Relaxed structures from a DFT study of RuHOF3 adsorbed on Ru(0001)

They can include metastable forms and reference structures, such as a clean host or a free molecule. Learned potentials proposed many of the starting structures, and made any amorphous part.

A slab (F3HORu65), relaxed in rev-vdW-DF2 with the first 32 atoms held:
70
Lattice="10.8425 0 0 -5.4212 9.3898 0 0 0 22.5" pbc="T T F"
Ru 0 1.565 6
Ru 2.711 1.565 6
Ru 5.421 1.565 6
Ru 8.132 1.565 6
Ru -1.355 3.912 6
Ru 1.355 3.912 6
Ru 4.066 3.912 6
Ru 6.777 3.912 6
Ru -2.711 6.26 6
Ru 0 6.26 6
Ru 2.711 6.26 6
Ru 5.421 6.26 6
Ru -4.066 8.607 6
Ru -1.355 8.607 6
Ru 1.355 8.607 6
Ru 4.066 8.607 6
Ru 1.355 0.783 8.138
Ru 4.066 0.783 8.138
Ru 6.777 0.783 8.138
Ru 9.487 0.783 8.138
Ru 0 3.13 8.138
Ru 2.711 3.13 8.138
Ru 5.421 3.13 8.138
Ru 8.132 3.13 8.138
Ru -1.355 5.477 8.138
Ru 1.355 5.477 8.138
Ru 4.066 5.477 8.138
Ru 6.777 5.477 8.138
Ru -2.711 7.825 8.138
Ru 0 7.825 8.138
Ru 2.711 7.825 8.138
Ru 5.421 7.825 8.138
Ru 5.422 1.534 10.228
Ru 0.009 1.568 10.269
Ru 2.715 1.552 10.288
Ru 8.131 1.558 10.28
Ru -1.344 3.905 10.271
Ru 1.358 3.914 10.272
Ru 4.074 3.921 10.252
Ru 6.796 3.934 10.253
Ru 2.723 6.247 10.278
Ru -2.707 6.267 10.281
Ru -0.001 6.254 10.279
Ru 5.425 6.25 10.297
Ru -4.059 8.605 10.282
Ru -1.361 8.604 10.274
Ru 1.363 8.609 10.284
Ru 4.075 8.601 10.266
Ru 1.335 0.778 12.344
Ru 6.763 0.776 12.342
Ru 9.505 0.781 12.326
Ru 0.007 3.133 12.333
Ru 5.489 3.078 12.273
Ru 8.158 3.123 12.317
Ru -1.352 5.474 12.326
Ru 1.298 5.514 12.329
Ru 0.008 7.803 12.325
Ru 2.701 7.836 12.319
Ru -2.691 7.861 12.336
Ru 5.424 7.852 12.331
Ru 4.05 0.795 12.409
Ru 2.639 3.098 12.382
Ru 6.763 5.443 12.38
Ru 4.047 5.554 12.419
O 5.044 1.909 13.861
H 2.741 3.126 14.256
Ru 4.285 3.77 14.292
F 6.367 4.924 14.327
F 3.674 5.717 14.484
F 4.417 3.563 16.164

A slab (F3HORu65), relaxed in rev-vdW-DF2 with the first 32 atoms held:
70
Lattice="10.8425 0 0 -5.4212 9.3898 0 0 0 22.5" pbc="T T F"
Ru 0 1.565 6
Ru 2.711 1.565 6
Ru 5.421 1.565 6
Ru 8.132 1.565 6
Ru -1.355 3.912 6
Ru 1.355 3.912 6
Ru 4.066 3.912 6
Ru 6.777 3.912 6
Ru -2.711 6.26 6
Ru 0 6.26 6
Ru 2.711 6.26 6
Ru 5.421 6.26 6
Ru -4.066 8.607 6
Ru -1.355 8.607 6
Ru 1.355 8.607 6
Ru 4.066 8.607 6
Ru 1.355 0.783 8.138
Ru 4.066 0.783 8.138
Ru 6.777 0.783 8.138
Ru 9.487 0.783 8.138
Ru 0 3.13 8.138
Ru 2.711 3.13 8.138
Ru 5.421 3.13 8.138
Ru 8.132 3.13 8.138
Ru -1.355 5.477 8.138
Ru 1.355 5.477 8.138
Ru 4.066 5.477 8.138
Ru 6.777 5.477 8.138
Ru -2.711 7.825 8.138
Ru 0 7.825 8.138
Ru 2.711 7.825 8.138
Ru 5.421 7.825 8.138
Ru 5.437 6.259 10.249
Ru 0.003 1.56 10.276
Ru 2.714 1.553 10.271
Ru 5.43 1.56 10.276
Ru 8.136 1.553 10.266
Ru -1.348 3.906 10.266
Ru 1.365 3.906 10.286
Ru 4.071 3.897 10.273
Ru 6.776 3.907 10.266
Ru -2.704 6.246 10.272
Ru 0.002 6.253 10.254
Ru 2.718 6.253 10.289
Ru -4.058 8.609 10.277
Ru -1.35 8.608 10.278
Ru 1.371 8.593 10.274
Ru 4.056 8.599 10.271
Ru 1.352 0.769 12.326
Ru 4.074 0.774 12.324
Ru 6.775 0.79 12.331
Ru 9.494 0.79 12.332
Ru -0.035 3.099 12.321
Ru 5.455 3.12 12.325
Ru 8.124 3.122 12.328
Ru -1.378 5.481 12.319
Ru 6.775 5.476 12.32
Ru -2.712 7.815 12.321
Ru -0.04 7.857 12.324
Ru 5.462 7.862 12.32
Ru 2.709 3.128 12.371
Ru 1.234 5.425 12.38
Ru 4.189 5.431 12.368
Ru 2.711 7.857 12.425
H 4.493 5.77 14.184
O 2.783 7.705 14.331
F 2.697 3.62 14.363
F 0.671 5.705 14.381
Ru 2.798 5.833 14.354
F 2.977 5.483 16.204

A slab (F3HORu65), relaxed in rev-vdW-DF2 with the first 32 atoms held:
70
Lattice="10.8425 0 0 -5.4212 9.3898 0 0 0 22.5" pbc="T T F"
Ru 0 1.565 6
Ru 2.711 1.565 6
Ru 5.421 1.565 6
Ru 8.132 1.565 6
Ru -1.355 3.912 6
Ru 1.355 3.912 6
Ru 4.066 3.912 6
Ru 6.777 3.912 6
Ru -2.711 6.26 6
Ru 0 6.26 6
Ru 2.711 6.26 6
Ru 5.421 6.26 6
Ru -4.066 8.607 6
Ru -1.355 8.607 6
Ru 1.355 8.607 6
Ru 4.066 8.607 6
Ru 1.355 0.783 8.138
Ru 4.066 0.783 8.138
Ru 6.777 0.783 8.138
Ru 9.487 0.783 8.138
Ru 0 3.13 8.138
Ru 2.711 3.13 8.138
Ru 5.421 3.13 8.138
Ru 8.132 3.13 8.138
Ru -1.355 5.477 8.138
Ru 1.355 5.477 8.138
Ru 4.066 5.477 8.138
Ru 6.777 5.477 8.138
Ru -2.711 7.825 8.138
Ru 0 7.825 8.138
Ru 2.711 7.825 8.138
Ru 5.421 7.825 8.138
Ru 5.41 1.576 10.249
Ru 1.365 8.586 10.235
Ru 0.003 1.569 10.277
Ru 2.712 1.558 10.271
Ru 8.13 1.567 10.28
Ru -1.355 3.905 10.277
Ru 1.37 3.912 10.274
Ru 4.079 3.914 10.287
Ru 6.792 3.902 10.29
Ru -2.706 6.252 10.261
Ru 0.004 6.26 10.279
Ru 2.726 6.255 10.267
Ru 5.429 6.258 10.284
Ru -4.061 8.609 10.265
Ru -1.345 8.598 10.27
Ru 4.064 8.609 10.299
Ru 6.661 0.712 12.312
Ru 1.385 0.799 12.326
Ru 4.037 0.778 12.319
Ru 2.719 3.125 12.33
Ru 0.069 3.181 12.322
Ru -1.347 5.489 12.32
Ru 1.359 5.461 12.322
Ru 4.06 5.512 12.335
Ru 6.778 5.493 12.33
Ru -2.714 7.819 12.322
Ru -0.003 7.814 12.336
Ru 5.442 7.8 12.331
Ru 9.588 0.756 12.39
Ru 5.427 3.114 12.356
Ru 8.16 3.224 12.41
Ru 2.732 7.839 12.407
O 1.814 8.939 13.885
H 6.349 2.117 14.019
Ru 7.888 1.433 14.278
F 9.877 0.667 14.441
F 8.553 3.375 14.471
F 7.606 1.312 16.148

A slab (F3HORu65), relaxed in rev-vdW-DF2 with the first 32 atoms held:
70
Lattice="10.8425 0 0 -5.4212 9.3898 0 0 0 22.5" pbc="T T F"
Ru 0 1.565 6
Ru 2.711 1.565 6
Ru 5.421 1.565 6
Ru 8.132 1.565 6
Ru -1.355 3.912 6
Ru 1.355 3.912 6
Ru 4.066 3.912 6
Ru 6.777 3.912 6
Ru -2.711 6.26 6
Ru 0 6.26 6
Ru 2.711 6.26 6
Ru 5.421 6.26 6
Ru -4.066 8.607 6
Ru -1.355 8.607 6
Ru 1.355 8.607 6
Ru 4.066 8.607 6
Ru 1.355 0.783 8.138
Ru 4.066 0.783 8.138
Ru 6.777 0.783 8.138
Ru 9.487 0.783 8.138
Ru 0 3.13 8.138
Ru 2.711 3.13 8.138
Ru 5.421 3.13 8.138
Ru 8.132 3.13 8.138
Ru -1.355 5.477 8.138
Ru 1.355 5.477 8.138
Ru 4.066 5.477 8.138
Ru 6.777 5.477 8.138
Ru -2.711 7.825 8.138
Ru 0 7.825 8.138
Ru 2.711 7.825 8.138
Ru 5.421 7.825 8.138
Ru 8.141 1.544 10.235
Ru 6.766 3.924 10.249
Ru -0.002 1.567 10.299
Ru 2.716 1.567 10.265
Ru 5.432 1.556 10.271
Ru -1.357 3.915 10.28
Ru 1.358 3.916 10.277
Ru 4.067 3.906 10.271
Ru -2.695 6.25 10.289
Ru 0 6.252 10.277
Ru 2.725 6.26 10.275
Ru 5.434 6.262 10.287
Ru -4.059 8.605 10.284
Ru -1.351 8.6 10.261
Ru 1.359 8.607 10.279
Ru 4.081 8.603 10.267
Ru 1.376 0.757 12.331
Ru 4.063 0.777 12.323
Ru 6.774 0.772 12.337
Ru 2.741 3.146 12.325
Ru 5.392 3.126 12.319
Ru 8.016 3.06 12.311
Ru 1.424 5.528 12.322
Ru 4.075 5.473 12.33
Ru -2.709 7.841 12.33
Ru 0.009 7.836 12.32
Ru 2.714 7.808 12.323
Ru 5.415 7.859 12.335
Ru 9.509 0.796 12.407
Ru 0.1 3.103 12.39
Ru 6.782 5.461 12.356
Ru -1.327 5.571 12.41
O 8.585 1.897 13.883
H 7.701 4.464 14.02
Ru -1.601 3.781 14.278
F 0.387 3.014 14.441
F -0.93 5.719 14.47
F -1.883 3.656 16.147

A slab (F3HORu65), relaxed in rev-vdW-DF2 with the first 32 atoms held:
70
Lattice="10.8425 0 0 -5.4212 9.3898 0 0 0 22.5" pbc="T T F"
Ru 0 1.565 6
Ru 2.711 1.565 6
Ru 5.421 1.565 6
Ru 8.132 1.565 6
Ru -1.355 3.912 6
Ru 1.355 3.912 6
Ru 4.066 3.912 6
Ru 6.777 3.912 6
Ru -2.711 6.26 6
Ru 0 6.26 6
Ru 2.711 6.26 6
Ru 5.421 6.26 6
Ru -4.066 8.607 6
Ru -1.355 8.607 6
Ru 1.355 8.607 6
Ru 4.066 8.607 6
Ru 1.355 0.783 8.138
Ru 4.066 0.783 8.138
Ru 6.777 0.783 8.138
Ru 9.487 0.783 8.138
Ru 0 3.13 8.138
Ru 2.711 3.13 8.138
Ru 5.421 3.13 8.138
Ru 8.132 3.13 8.138
Ru -1.355 5.477 8.138
Ru 1.355 5.477 8.138
Ru 4.066 5.477 8.138
Ru 6.777 5.477 8.138
Ru -2.711 7.825 8.138
Ru 0 7.825 8.138
Ru 2.711 7.825 8.138
Ru 5.421 7.825 8.138
Ru -4.027 8.625 10.216
Ru 4.043 8.616 10.24
Ru 0.019 1.557 10.284
Ru 2.702 1.562 10.285
Ru 5.434 1.561 10.278
Ru 8.134 1.567 10.269
Ru -1.356 3.906 10.267
Ru 1.363 3.913 10.269
Ru 4.07 3.912 10.281
Ru 6.776 3.91 10.28
Ru 5.416 6.246 10.27
Ru -2.709 6.262 10.3
Ru 0.004 6.255 10.281
Ru 2.719 6.254 10.293
Ru -1.347 8.595 10.276
Ru 1.356 8.596 10.284
Ru 5.412 7.898 12.237
Ru 4.098 0.799 12.326
Ru 6.771 0.783 12.329
Ru 9.477 0.817 12.313
Ru 0.003 3.134 12.331
Ru 2.699 3.1 12.326
Ru 5.42 3.066 12.326
Ru 8.137 3.113 12.324
Ru -1.325 5.467 12.335
Ru 1.33 5.458 12.332
Ru -0.041 7.82 12.334
Ru 1.355 0.769 12.378
Ru 4.009 5.414 12.401
Ru 6.819 5.427 12.381
Ru -2.678 7.807 12.403
Ru 2.754 7.83 12.366
O -4.182 8.289 13.778
Ru 5.324 6.767 14.388
F 3.491 7.776 14.38
F 6.943 5.592 14.5
F 4.084 5.197 14.553
H 5.42 7.354 15.888
